Relaxed structures from a DFT study of interstitial Ni at the C core of the basal 90° Shockley partial in SiC (P63mc)

They can include metastable forms and reference structures, such as a clean host or a free molecule. Learned potentials proposed many of the starting structures, and made any amorphous part.

The defect in the dipole's cell (C448NiSi448, charge -2), relaxed in r2SCAN:
897
Lattice="19.5527 -20.1928 -1.5565 17.7566 20.1928 1.5522 0 0 12.3107" pbc="T T T"
C 8.878 -5.484 -0.056
Si 8.856 -2.336 -0.122
C 17.565 -17.965 -0.011
Si 19.358 -17.343 -0.005
C 19.448 -15.449 -0.007
Si 15.938 -14.79 -0.01
Si 21.241 -14.828 -0.007
C 15.969 -12.899 -0.011
C 21.281 -12.923 -0.011
Si 14.207 -12.264 -0.012
Si 19.512 -12.288 -0.011
Si 24.855 -12.322 -0.017
C 14.204 -10.391 -0.013
C 19.521 -10.395 -0.012
C 24.866 -10.405 -0.013
Si 12.428 -9.772 -0.014
Si 17.743 -9.76 -0.012
Si 23.086 -9.762 -0.012
Si 28.434 -9.774 -0.016
C 12.409 -7.899 -0.02
C 17.722 -7.869 -0.013
C 23.078 -7.849 -0.011
C 28.441 -7.84 -0.01
Si 8.882 -7.33 -0.032
Si 14.168 -7.263 -0.015
Si 19.491 -7.24 -0.012
Si 24.86 -7.206 -0.01
Si 30.232 -7.215 -0.018
C 14.128 -5.39 -0.015
C 19.442 -5.351 -0.012
C 24.832 -5.292 -0.006
C 30.256 -5.295 -0.021
Si 5.394 -4.819 -0.008
Si 10.624 -4.814 -0.032
Si 15.874 -4.737 -0.013
Si 21.207 -4.708 -0.013
Si 32.075 -4.694 -0.011
Si 26.62 -4.625 0.029
C 10.598 -2.966 -0.038
C 5.455 -2.944 0.006
C 15.787 -2.852 -0.009
C 21.1 -2.813 -0.016
C 32.153 -2.787 -0.016
Si 3.762 -2.243 0.024
Si 13.994 -2.233 -0.012
Si 19.279 -2.197 -0.012
Si 24.65 -2.119 0.009
Si 30.369 -2.11 -0.029
C 13.86 -0.356 0.035
C 19.087 -0.312 -0.01
C 35.987 -0.306 -0.002
Si 12.043 0.235 0.031
C 26.568 -2.688 0.089
C 3.993 -0.357 0.089
Si 5.902 0.209 0.139
Si 27.176 0.539 0.367
Si 9.297 0.21 1.262
C 8.032 -3.065 1.421
Si 25.091 0.535 1.399
C 20.208 -17.981 1.54
Si 22.02 -17.367 1.547
C 22.11 -15.467 1.536
C 16.801 -15.429 1.528
Si 23.918 -14.86 1.529
Si 18.581 -14.806 1.529
C 13.328 -12.875 1.528
C 18.621 -12.909 1.528
C 23.951 -12.944 1.526
Si 16.856 -12.275 1.527
Si 22.179 -12.3 1.527
C 11.551 -10.4 1.525
C 16.859 -10.392 1.526
C 22.191 -10.397 1.527
C 27.541 -10.417 1.523
Si 9.774 -9.793 1.524
Si 15.083 -9.764 1.525
Si 20.409 -9.763 1.527
Si 25.762 -9.764 1.525
C 9.762 -7.931 1.513
C 15.062 -7.883 1.523
C 20.393 -7.863 1.527
C 25.763 -7.839 1.528
Si 11.522 -7.294 1.519
Si 16.824 -7.248 1.525
Si 22.169 -7.229 1.527
Si 27.549 -7.197 1.533
C 6.239 -5.471 1.527
C 11.494 -5.432 1.516
C 16.776 -5.366 1.526
C 22.124 -5.334 1.528
C 27.557 -5.274 1.545
Si 8.012 -4.884 1.481
Si 13.23 -4.76 1.519
Si 18.53 -4.723 1.526
Si 23.896 -4.681 1.531
Si 29.382 -4.662 1.532
C 13.152 -2.876 1.524
C 18.426 -2.832 1.528
C 23.786 -2.785 1.532
C 29.451 -2.763 1.532
Si 11.363 -2.27 1.505
Si 16.62 -2.211 1.531
Si 21.95 -2.177 1.528
Si 33.105 -2.176 1.528
C 21.716 -0.294 1.525
C 33.344 -0.282 1.501
Si 19.917 0.328 1.533
Si 35.144 0.336 1.526
Si 29.922 0.395 1.524
C 8.958 2.115 1.455
C 19.752 2.221 1.535
C 24.924 2.387 1.547
Si 10.77 2.747 1.506
Si 16.194 2.823 1.544
Si 21.489 2.866 1.534
Si 31.855 2.898 1.544
C 5.24 4.687 1.547
C 10.701 4.656 1.527
C 16.095 4.717 1.537
C 21.415 4.75 1.542
C 31.92 4.784 1.543
Si 7.058 5.29 1.515
Si 12.483 5.305 1.528
Si 17.858 5.357 1.538
Si 23.161 5.406 1.549
Si 28.432 5.466 1.547
C 7.077 7.221 1.531
C 12.453 7.222 1.535
C 17.812 7.253 1.54
C 23.129 7.284 1.546
C 28.432 7.329 1.542
Si 10.658 7.836 1.531
Si 16.023 7.869 1.54
Si 21.351 7.888 1.543
Si 26.657 7.925 1.548
C 10.66 9.762 1.539
C 16.011 9.764 1.543
C 21.332 9.764 1.542
C 26.647 9.783 1.539
Si 14.231 10.397 1.542
Si 19.56 10.395 1.543
Si 24.871 10.391 1.541
C 14.248 12.305 1.546
C 19.566 12.283 1.545
C 24.865 12.255 1.538
Si 16.036 12.926 1.547
Si 21.342 12.896 1.545
C 21.372 14.772 1.549
C 2.86 -2.88 1.554
Si 6.351 -2.368 1.553
Si 27.661 -2.096 1.606
C 11.132 -0.399 1.558
C 1.309 -0.322 1.561
C 16.438 -0.327 1.555
Si 3.119 0.295 1.581
Si 14.615 0.289 1.575
C 3.316 2.188 1.57
C 14.446 2.183 1.556
C 30.082 2.29 1.558
Si 5.149 2.777 1.567
Si 26.671 2.995 1.599
C 26.674 4.85 1.572
C 16.084 14.82 1.55
Si 17.88 15.446 1.552
C 17.983 17.341 1.56
Si 16.24 17.991 1.555
C 28.154 -0.241 1.737
C 6.696 -0.54 1.808
C 8.242 -0.53 2.581
Si 8.781 -2.352 2.934
C 8.873 -5.485 3.036
Si 10.607 -4.81 3.047
Si 24.693 -2.123 3.041
C 30.811 -0.25 3.014
C 24.43 -0.239 2.996
Si 22.576 0.359 3.041
Si 7.942 2.716 2.994
C 7.952 4.642 3.042
C 17.556 -17.963 3.067
Si 19.348 -17.34 3.072
C 19.443 -15.446 3.069
Si 15.948 -14.776 3.068
Si 21.236 -14.823 3.07
C 15.976 -12.891 3.067
C 21.278 -12.92 3.067
Si 14.209 -12.266 3.068
Si 19.51 -12.286 3.067
Si 24.856 -12.32 3.061
C 14.206 -10.394 3.065
C 19.519 -10.394 3.066
C 24.867 -10.404 3.065
Si 12.431 -9.777 3.062
Si 17.741 -9.761 3.066
Si 23.086 -9.762 3.066
Si 28.434 -9.771 3.065
C 12.413 -7.909 3.055
C 17.72 -7.87 3.065
C 23.078 -7.849 3.066
C 28.441 -7.838 3.073
Si 8.882 -7.334 3.053
Si 14.169 -7.266 3.058
Si 19.49 -7.24 3.066
Si 24.861 -7.207 3.067
Si 30.232 -7.214 3.075
C 14.128 -5.392 3.056
C 19.44 -5.352 3.066
C 24.835 -5.295 3.067
C 30.258 -5.295 3.083
Si 5.396 -4.822 3.075
Si 15.87 -4.736 3.062
Si 21.204 -4.71 3.066
Si 32.081 -4.702 3.074
Si 26.624 -4.627 3.074
C 5.465 -2.951 3.095
C 10.559 -2.924 3.052
C 15.772 -2.846 3.066
C 21.093 -2.818 3.065
C 32.172 -2.806 3.079
C 26.577 -2.693 3.077
Si 3.762 -2.252 3.092
Si 13.97 -2.234 3.067
Si 19.276 -2.198 3.067
Si 30.406 -2.114 3.069
C 3.938 -0.355 3.123
C 13.716 -0.356 3.12
C 19.079 -0.314 3.066
C 35.974 -0.304 3.078
Si 0.477 0.319 3.099
Si 17.28 0.314 3.076
Si 32.552 0.361 3.052
C 6.05 2.125 3.088
C 11.677 2.123 3.082
C 17.111 2.208 3.076
C 22.377 2.246 3.074
C 32.702 2.257 3.077
C 27.532 2.38 3.146
Si 13.473 2.776 3.075
Si 18.855 2.845 3.073
Si 24.087 2.932 3.097
Si 34.476 2.873 3.077
Si 29.279 3.003 3.092
C 13.394 4.679 3.072
C 18.764 4.733 3.076
C 24.046 4.803 3.098
C 29.304 4.856 3.082
Si 9.764 5.267 3.06
Si 15.172 5.331 3.074
Si 20.518 5.375 3.079
Si 31.072 5.444 3.082
Si 25.794 5.45 3.105
C 9.761 7.201 3.073
C 15.132 7.238 3.077
C 20.475 7.263 3.081
C 25.779 7.315 3.09
Si 7.979 7.849 3.071
Si 13.339 7.852 3.077
Si 18.693 7.878 3.079
Si 24.002 7.908 3.085
Si 29.314 7.93 3.082
C 13.335 9.762 3.081
C 18.676 9.764 3.081
C 23.987 9.772 3.08
Si 11.554 10.408 3.079
Si 16.901 10.397 3.081
Si 22.213 10.39 3.081
C 11.566 12.336 3.084
C 16.914 12.295 3.085
C 22.211 12.265 3.082
Si 13.363 12.945 3.083
Si 18.695 12.915 3.085
Si 23.985 12.866 3.079
C 13.403 14.847 3.085
C 18.739 14.803 3.09
Si 20.526 15.423 3.091
Si 15.212 15.463 3.088
C 15.312 17.362 3.09
Si 18.89 17.976 3.102
Si 5.741 0.231 3.178
Si 11.812 0.222 3.152
Si 27.877 0.566 3.441
Si 8.309 0.204 4.351
C 8.04 -3.01 4.525
Si 29.966 0.543 4.472
C 8.79 2.078 4.531
C 20.204 -17.978 4.606
Si 22.014 -17.36 4.61
C 22.108 -15.463 4.606
C 16.799 -15.431 4.608
Si 23.915 -14.854 4.602
Si 18.58 -14.808 4.609
C 13.326 -12.883 4.607
C 18.62 -12.91 4.607
C 23.95 -12.94 4.6
Si 16.856 -12.275 4.607
Si 22.178 -12.299 4.605
C 11.553 -10.401 4.603
C 16.858 -10.392 4.605
C 22.191 -10.397 4.605
C 27.54 -10.418 4.601
Si 9.776 -9.8 4.601
Si 15.083 -9.763 4.603
Si 20.41 -9.761 4.605
Si 25.762 -9.763 4.604
C 9.766 -7.942 4.59
C 15.06 -7.881 4.601
C 20.395 -7.861 4.604
C 25.761 -7.837 4.607
Si 11.525 -7.305 4.59
Si 16.822 -7.248 4.602
Si 22.172 -7.227 4.605
Si 27.544 -7.188 4.613
C 6.248 -5.468 4.605
C 11.502 -5.445 4.581
C 16.773 -5.365 4.602
C 22.131 -5.329 4.604
C 27.534 -5.251 4.624
Si 8.013 -4.864 4.569
Si 13.242 -4.78 4.598
Si 18.528 -4.723 4.603
Si 23.908 -4.674 4.604
Si 29.337 -4.612 4.608
C 2.861 -2.872 4.628
C 13.176 -2.904 4.603
C 18.422 -2.832 4.604
C 23.822 -2.77 4.595
C 29.334 -2.635 4.605
Si 11.399 -2.351 4.621
Si 6.356 -2.303 4.627
Si 16.616 -2.211 4.604
Si 21.964 -2.175 4.596
Si 33.114 -2.176 4.609
C 1.326 -0.32 4.644
C 16.433 -0.325 4.607
C 21.724 -0.295 4.571
C 33.342 -0.283 4.607
Si 14.612 0.291 4.617
Si 19.927 0.329 4.589
Si 35.137 0.338 4.617
Si 25.132 0.385 4.597
C 3.346 2.187 4.643
C 14.428 2.185 4.605
C 19.757 2.221 4.605
C 24.971 2.285 4.629
C 30.14 2.393 4.621
Si 10.694 2.673 4.595
Si 5.195 2.773 4.642
Si 16.189 2.824 4.607
Si 21.488 2.867 4.61
Si 31.889 2.941 4.618
C 10.662 4.616 4.606
C 5.25 4.684 4.625
C 16.094 4.716 4.611
C 21.414 4.753 4.616
C 26.672 4.837 4.648
C 31.94 4.813 4.619
Si 7.066 5.283 4.599
Si 12.462 5.286 4.609
Si 17.858 5.356 4.614
Si 23.156 5.42 4.624
Si 28.433 5.454 4.631
C 7.08 7.216 4.61
C 12.443 7.211 4.614
C 17.812 7.252 4.617
C 23.126 7.292 4.623
C 28.432 7.322 4.623
Si 10.656 7.843 4.612
Si 16.022 7.868 4.616
Si 21.35 7.892 4.62
Si 26.658 7.922 4.626
C 10.66 9.766 4.617
C 16.011 9.764 4.619
C 21.331 9.766 4.62
C 26.648 9.78 4.617
Si 14.231 10.399 4.619
Si 19.56 10.396 4.62
Si 24.871 10.388 4.619
C 14.247 12.308 4.622
C 19.566 12.283 4.623
C 24.865 12.253 4.616
Si 16.036 12.927 4.623
Si 21.342 12.896 4.623
C 16.083 14.821 4.626
C 21.374 14.772 4.628
Si 17.879 15.448 4.629
C 17.98 17.344 4.637
Si 16.235 17.992 4.632
Si 27.385 -2.068 4.672
C 6.551 -0.408 4.729
Si 3.15 0.294 4.673
Si 26.678 2.977 4.674
C 11.015 -0.525 4.824
C 26.904 -0.235 4.798
C 9.465 -0.55 5.561
Si 8.961 -2.377 5.995
C 17.564 -17.965 6.143
Si 19.357 -17.343 6.149
C 19.447 -15.449 6.148
Si 15.938 -14.79 6.146
Si 21.24 -14.827 6.148
C 15.97 -12.9 6.145
C 21.281 -12.923 6.145
Si 14.207 -12.265 6.144
Si 19.512 -12.287 6.145
Si 24.855 -12.322 6.14
C 14.205 -10.393 6.142
C 19.52 -10.395 6.144
C 24.866 -10.406 6.143
Si 12.429 -9.776 6.142
Si 17.742 -9.76 6.143
Si 23.086 -9.762 6.144
Si 28.434 -9.773 6.141
C 12.41 -7.904 6.138
C 17.722 -7.869 6.141
C 23.078 -7.85 6.144
C 28.441 -7.84 6.146
Si 8.882 -7.344 6.126
Si 14.169 -7.267 6.141
Si 19.491 -7.24 6.142
Si 24.86 -7.206 6.146
Si 30.232 -7.214 6.138
C 8.885 -5.501 6.103
C 14.128 -5.394 6.142
C 19.442 -5.351 6.141
C 24.833 -5.292 6.15
C 30.256 -5.295 6.134
Si 10.639 -4.87 6.14
Si 5.395 -4.818 6.139
Si 15.874 -4.738 6.143
Si 21.207 -4.708 6.141
Si 32.074 -4.694 6.144
C 5.457 -2.941 6.143
C 15.781 -2.85 6.145
C 21.102 -2.813 6.136
C 32.152 -2.787 6.139
Si 13.988 -2.24 6.148
Si 19.283 -2.197 6.138
Si 30.368 -2.11 6.126
C 19.1 -0.312 6.133
C 24.25 -0.264 6.1
C 35.98 -0.305 6.147
C 30.632 -0.217 6.079
Si 17.292 0.315 6.137
Si 22.509 0.349 6.123
Si 32.484 0.372 6.125
C 11.715 2.127 6.12
C 17.119 2.208 6.136
C 22.367 2.245 6.146
Si 7.962 2.708 6.123
Si 13.496 2.792 6.137
Si 18.861 2.844 6.143
C 7.961 4.637 6.139
C 13.403 4.689 6.147
Si 9.767 5.271 6.145
Si 15.179 5.337 6.15
Si 26.62 -4.625 6.185
C 10.647 -3.044 6.15
C 26.569 -2.688 6.244
Si 3.763 -2.244 6.171
Si 24.651 -2.119 6.164
C 4.006 -0.351 6.231
C 13.81 -0.354 6.158
Si 11.996 0.233 6.203
Si 0.464 0.322 6.163
C 6.083 2.135 6.2
C 32.69 2.258 6.156
C 27.521 2.356 6.225
Si 24.081 2.936 6.151
Si 34.472 2.87 6.16
Si 29.272 2.952 6.175
C 18.767 4.733 6.151
C 24.042 4.805 6.156
C 29.298 4.825 6.169
Si 20.52 5.375 6.155
Si 25.793 5.448 6.179
Si 31.066 5.432 6.16
C 9.762 7.204 6.15
C 15.136 7.241 6.154
C 20.477 7.263 6.158
C 25.778 7.314 6.167
Si 7.98 7.85 6.151
Si 13.341 7.853 6.152
Si 18.694 7.879 6.156
Si 24.002 7.907 6.163
Si 29.315 7.931 6.159
C 13.337 9.762 6.155
C 18.676 9.765 6.158
C 23.987 9.77 6.158
Si 11.556 10.404 6.158
Si 16.901 10.398 6.158
Si 22.214 10.39 6.159
C 11.572 12.325 6.162
C 16.914 12.296 6.161
C 22.214 12.266 6.16
Si 13.365 12.942 6.163
Si 18.695 12.916 6.162
Si 23.989 12.866 6.157
C 13.408 14.843 6.167
C 18.739 14.804 6.166
Si 20.525 15.426 6.168
Si 15.214 15.462 6.166
C 15.316 17.36 6.17
Si 18.89 17.977 6.178
Si 5.891 0.234 6.301
Si 27.177 0.539 6.523
Si 9.407 0.205 7.438
C 8.047 -3.028 7.533
Si 8.02 -4.869 7.622
Si 25.091 0.535 7.556
C 8.992 2.094 7.61
C 20.209 -17.984 7.691
Si 22.022 -17.372 7.696
C 22.111 -15.471 7.689
C 16.802 -15.43 7.684
Si 23.918 -14.864 7.685
Si 18.582 -14.808 7.685
C 13.328 -12.876 7.684
C 18.621 -12.911 7.684
C 23.951 -12.947 7.681
Si 16.857 -12.276 7.682
Si 22.179 -12.302 7.684
C 11.551 -10.401 7.683
C 16.859 -10.393 7.681
C 22.191 -10.398 7.683
C 27.542 -10.42 7.679
Si 9.775 -9.796 7.682
Si 15.084 -9.765 7.681
Si 20.41 -9.763 7.683
Si 25.763 -9.766 7.681
C 9.764 -7.934 7.672
C 15.063 -7.884 7.679
C 20.393 -7.863 7.682
C 25.763 -7.84 7.684
Si 11.527 -7.304 7.685
Si 16.825 -7.249 7.68
Si 22.17 -7.23 7.683
Si 27.549 -7.197 7.69
C 6.245 -5.464 7.675
C 11.504 -5.447 7.689
C 16.778 -5.367 7.679
C 22.124 -5.334 7.683
C 27.557 -5.275 7.701
Si 13.238 -4.767 7.683
Si 18.533 -4.724 7.68
Si 23.897 -4.681 7.686
Si 29.382 -4.662 7.687
C 2.851 -2.882 7.694
C 13.17 -2.882 7.689
C 18.433 -2.834 7.677
C 23.786 -2.785 7.687
C 29.451 -2.763 7.688
Si 6.34 -2.371 7.684
Si 11.392 -2.283 7.686
Si 16.632 -2.211 7.68
Si 21.951 -2.177 7.682
Si 33.105 -2.176 7.683
C 11.194 -0.398 7.738
C 1.289 -0.322 7.698
C 16.471 -0.327 7.672
C 21.716 -0.294 7.679
C 33.343 -0.282 7.656
Si 3.088 0.299 7.71
Si 14.669 0.296 7.68
Si 19.919 0.328 7.684
Si 35.143 0.336 7.68
Si 29.922 0.395 7.68
C 3.311 2.192 7.7
C 14.475 2.19 7.653
C 19.753 2.221 7.686
C 30.082 2.29 7.714
C 24.923 2.387 7.704
Si 5.146 2.792 7.699
Si 10.804 2.757 7.665
Si 16.213 2.829 7.671
Si 21.49 2.866 7.689
Si 31.855 2.897 7.7
C 5.238 4.695 7.694
C 10.707 4.661 7.679
C 16.104 4.723 7.686
C 21.415 4.751 7.696
C 31.92 4.784 7.699
C 26.674 4.85 7.728
Si 7.059 5.287 7.678
Si 12.491 5.312 7.69
Si 17.864 5.36 7.689
Si 23.161 5.406 7.704
Si 28.433 5.465 7.703
C 7.078 7.218 7.686
C 12.454 7.226 7.692
C 17.815 7.255 7.694
C 23.13 7.284 7.702
C 28.432 7.329 7.698
Si 10.659 7.838 7.693
Si 16.026 7.872 7.692
Si 21.352 7.889 7.698
Si 26.657 7.923 7.704
C 10.66 9.763 7.697
C 16.012 9.766 7.695
C 21.332 9.764 7.698
C 26.647 9.781 7.696
Si 14.231 10.398 7.697
Si 19.56 10.395 7.698
Si 24.87 10.387 7.697
C 24.865 12.25 7.694
C 14.248 12.305 7.701
C 19.567 12.284 7.7
Si 16.035 12.926 7.701
Si 21.343 12.896 7.699
C 16.083 14.82 7.705
C 21.374 14.773 7.702
Si 17.877 15.446 7.706
C 17.977 17.34 7.711
Si 16.235 17.992 7.707
Si 27.661 -2.096 7.762
Si 26.671 2.995 7.755
C 6.676 -0.541 7.901
C 28.155 -0.241 7.893
C 8.183 -0.53 8.643
Si 8.771 -2.336 9.085
C 11.855 2.175 9.129
C 17.561 -17.965 9.223
Si 19.355 -17.344 9.229
C 19.446 -15.449 9.225
Si 15.949 -14.777 9.224
Si 21.239 -14.829 9.226
C 15.976 -12.892 9.223
C 21.28 -12.924 9.223
Si 14.21 -12.267 9.223
Si 19.511 -12.288 9.223
Si 24.858 -12.326 9.217
C 14.207 -10.395 9.221
C 19.52 -10.396 9.222
C 24.868 -10.408 9.22
Si 12.432 -9.777 9.221
Si 17.742 -9.762 9.221
Si 23.087 -9.764 9.221
Si 28.435 -9.774 9.22
C 12.417 -7.91 9.218
C 17.721 -7.871 9.22
C 23.078 -7.85 9.222
C 28.441 -7.84 9.229
Si 8.881 -7.323 9.206
Si 14.172 -7.266 9.217
Si 19.491 -7.241 9.221
Si 24.861 -7.208 9.223
Si 30.233 -7.215 9.23
C 8.871 -5.469 9.185
C 14.136 -5.394 9.215
C 19.441 -5.353 9.221
C 24.835 -5.295 9.222
C 30.258 -5.295 9.239
Si 5.388 -4.829 9.221
Si 10.607 -4.792 9.21
Si 15.879 -4.737 9.219
Si 21.205 -4.71 9.221
Si 32.081 -4.702 9.23
Si 26.623 -4.627 9.23
C 5.444 -2.966 9.219
C 10.551 -2.903 9.209
C 15.796 -2.851 9.218
C 21.095 -2.818 9.22
C 32.173 -2.806 9.235
C 26.576 -2.693 9.233
Si 3.743 -2.257 9.231
Si 14.008 -2.224 9.222
Si 19.278 -2.199 9.221
Si 24.691 -2.123 9.196
Si 30.407 -2.114 9.225
C 3.869 -0.362 9.239
C 13.866 -0.346 9.2
C 19.08 -0.316 9.217
C 30.812 -0.25 9.171
C 35.973 -0.305 9.232
C 24.427 -0.239 9.152
Si 17.282 0.312 9.223
Si 22.571 0.359 9.198
Si 32.554 0.361 9.209
C 5.992 2.118 9.206
C 17.109 2.207 9.221
C 22.373 2.246 9.231
C 32.703 2.256 9.233
Si 7.899 2.663 9.156
Si 13.569 2.816 9.19
Si 18.853 2.844 9.224
Si 34.478 2.872 9.234
Si 29.279 3.003 9.248
C 7.952 4.615 9.193
C 13.432 4.709 9.223
C 18.766 4.733 9.229
C 29.304 4.856 9.238
Si 9.766 5.243 9.22
Si 15.194 5.35 9.23
Si 20.519 5.375 9.233
Si 31.073 5.443 9.238
C 9.762 7.189 9.23
C 15.144 7.251 9.232
C 20.477 7.263 9.236
C 25.778 7.315 9.247
Si 7.981 7.843 9.229
Si 13.345 7.855 9.233
Si 18.695 7.88 9.234
Si 24.002 7.908 9.241
Si 29.314 7.93 9.238
C 13.337 9.765 9.236
C 18.676 9.765 9.236
C 23.987 9.771 9.237
Si 11.555 10.408 9.236
Si 16.901 10.398 9.236
Si 22.214 10.391 9.237
C 11.566 12.336 9.24
C 16.914 12.295 9.239
C 22.213 12.267 9.237
Si 13.363 12.945 9.239
Si 18.694 12.915 9.24
Si 23.988 12.869 9.232
C 13.403 14.847 9.241
C 18.737 14.802 9.243
Si 20.522 15.421 9.241
Si 15.212 15.463 9.243
C 15.311 17.362 9.245
Si 18.882 17.975 9.248
Si 5.646 0.226 9.258
Si 0.476 0.316 9.251
Si 12.031 0.265 9.253
C 27.531 2.38 9.302
Si 24.084 2.931 9.253
C 24.044 4.802 9.254
Si 25.793 5.45 9.261
Si 27.877 0.566 9.596
Si 8.046 0.125 10.516
Si 29.966 0.543 10.628
C 9.765 -7.932 10.743
Si 11.524 -7.29 10.747
C 11.501 -5.426 10.739
Si 8.002 -4.846 10.719
C 8.005 -2.997 10.665
C 21.716 -0.295 10.729
Si 19.915 0.327 10.749
C 8.488 1.962 10.713
Si 10.946 2.659 10.706
C 20.21 -17.982 10.768
Si 22.021 -17.37 10.775
C 22.111 -15.47 10.764
C 16.8 -15.432 10.763
Si 23.919 -14.865 10.759
Si 18.581 -14.809 10.765
C 13.325 -12.882 10.762
C 18.621 -12.911 10.762
C 23.952 -12.947 10.756
Si 16.857 -12.275 10.762
Si 22.18 -12.302 10.76
C 11.551 -10.4 10.759
C 16.859 -10.392 10.761
C 22.191 -10.399 10.76
C 27.541 -10.423 10.755
Si 9.775 -9.793 10.756
Si 15.084 -9.762 10.759
Si 20.411 -9.762 10.76
Si 25.763 -9.766 10.759
C 15.062 -7.881 10.758
C 20.395 -7.861 10.76
C 25.762 -7.838 10.762
Si 16.824 -7.248 10.759
Si 22.172 -7.227 10.76
Si 27.544 -7.189 10.768
C 6.24 -5.464 10.758
C 16.777 -5.367 10.759
C 22.131 -5.329 10.76
C 27.534 -5.251 10.78
Si 13.245 -4.763 10.751
Si 18.531 -4.724 10.76
Si 23.908 -4.674 10.759
Si 29.337 -4.612 10.764
C 2.863 -2.874 10.783
C 13.186 -2.896 10.75
C 18.429 -2.833 10.761
C 23.82 -2.77 10.751
C 29.334 -2.635 10.76
Si 6.299 -2.326 10.761
Si 11.411 -2.253 10.754
Si 16.626 -2.211 10.762
Si 21.961 -2.175 10.753
Si 33.116 -2.177 10.766
Si 27.384 -2.068 10.827
C 6.328 -0.464 10.789
C 11.452 -0.443 10.782
C 1.32 -0.324 10.8
C 16.453 -0.328 10.767
C 33.345 -0.283 10.764
Si 3.143 0.283 10.829
Si 14.638 0.291 10.771
Si 35.142 0.336 10.775
Si 25.13 0.385 10.752
C 3.335 2.176 10.796
C 14.453 2.191 10.762
C 19.746 2.22 10.764
C 24.97 2.285 10.785
C 30.141 2.393 10.776
Si 5.178 2.754 10.795
Si 16.201 2.825 10.765
Si 21.481 2.865 10.767
Si 31.89 2.941 10.774
Si 26.677 2.976 10.829
C 10.69 4.593 10.752
C 5.248 4.671 10.779
C 16.105 4.72 10.767
C 21.412 4.752 10.773
C 26.671 4.837 10.803
C 31.94 4.813 10.775
Si 7.066 5.265 10.753
Si 12.486 5.289 10.762
Si 17.864 5.359 10.77
Si 23.154 5.419 10.78
Si 28.432 5.455 10.786
C 7.079 7.206 10.762
C 12.449 7.213 10.768
C 17.816 7.254 10.773
C 23.125 7.292 10.779
C 28.431 7.322 10.779
Si 10.658 7.835 10.767
Si 16.029 7.874 10.772
Si 21.349 7.892 10.776
Si 26.657 7.923 10.782
C 10.66 9.762 10.773
C 16.013 9.768 10.775
C 21.33 9.766 10.775
C 26.647 9.781 10.774
Si 14.232 10.4 10.774
Si 19.559 10.395 10.776
Si 24.871 10.392 10.774
C 14.248 12.308 10.777
C 19.564 12.282 10.778
C 24.866 12.258 10.771
Si 16.036 12.927 10.778
Si 21.339 12.894 10.777
C 16.083 14.821 10.781
C 21.368 14.768 10.779
Si 17.879 15.447 10.784
C 17.98 17.344 10.79
Si 16.235 17.992 10.787
C 26.903 -0.235 10.953
Ni 10 0.782 11.042
C 8.792 -0.549 12.04
C 30.632 -0.217 12.234
C 24.248 -0.264 12.255
Si 0.476 0.318 12.329
Si 17.272 0.312 12.312
Si 22.506 0.349 12.279
Si 32.486 0.372 12.281
C 11.816 2.155 12.35
C 17.105 2.206 12.311
C 22.364 2.245 12.302
C 32.691 2.258 12.311
Si 7.888 2.677 12.286
Si 13.541 2.803 12.318
Si 18.851 2.841 12.307
Si 24.079 2.936 12.306
Si 34.474 2.869 12.315
Si 29.272 2.952 12.33
C 7.952 4.625 12.293
C 13.421 4.7 12.304
C 18.765 4.731 12.311
C 24.041 4.804 12.312
C 29.298 4.825 12.324
Si 9.766 5.24 12.291
Si 15.187 5.344 12.304
Si 20.518 5.374 12.313
Si 25.792 5.448 12.335
Si 31.066 5.433 12.315
C 9.764 7.188 12.301
C 15.141 7.246 12.309
C 20.476 7.262 12.314
C 25.777 7.314 12.323
Si 7.982 7.841 12.302
Si 13.344 7.852 12.307
Si 18.694 7.878 12.313
Si 24.002 7.908 12.318
Si 29.314 7.932 12.315
C 13.338 9.761 12.311
C 18.676 9.764 12.315
C 23.987 9.772 12.314
Si 11.556 10.403 12.312
Si 16.901 10.398 12.315
Si 22.213 10.391 12.314
C 11.572 12.325 12.317
C 16.914 12.296 12.318
C 22.212 12.267 12.315
Si 13.365 12.942 12.319
Si 18.694 12.916 12.318
Si 23.987 12.871 12.312
C 13.409 14.843 12.323
C 18.739 14.804 12.322
Si 20.526 15.425 12.323
Si 15.215 15.462 12.322
C 15.319 17.36 12.327
Si 18.891 17.975 12.334
C 6.03 2.118 12.378
C 27.522 2.356 12.38
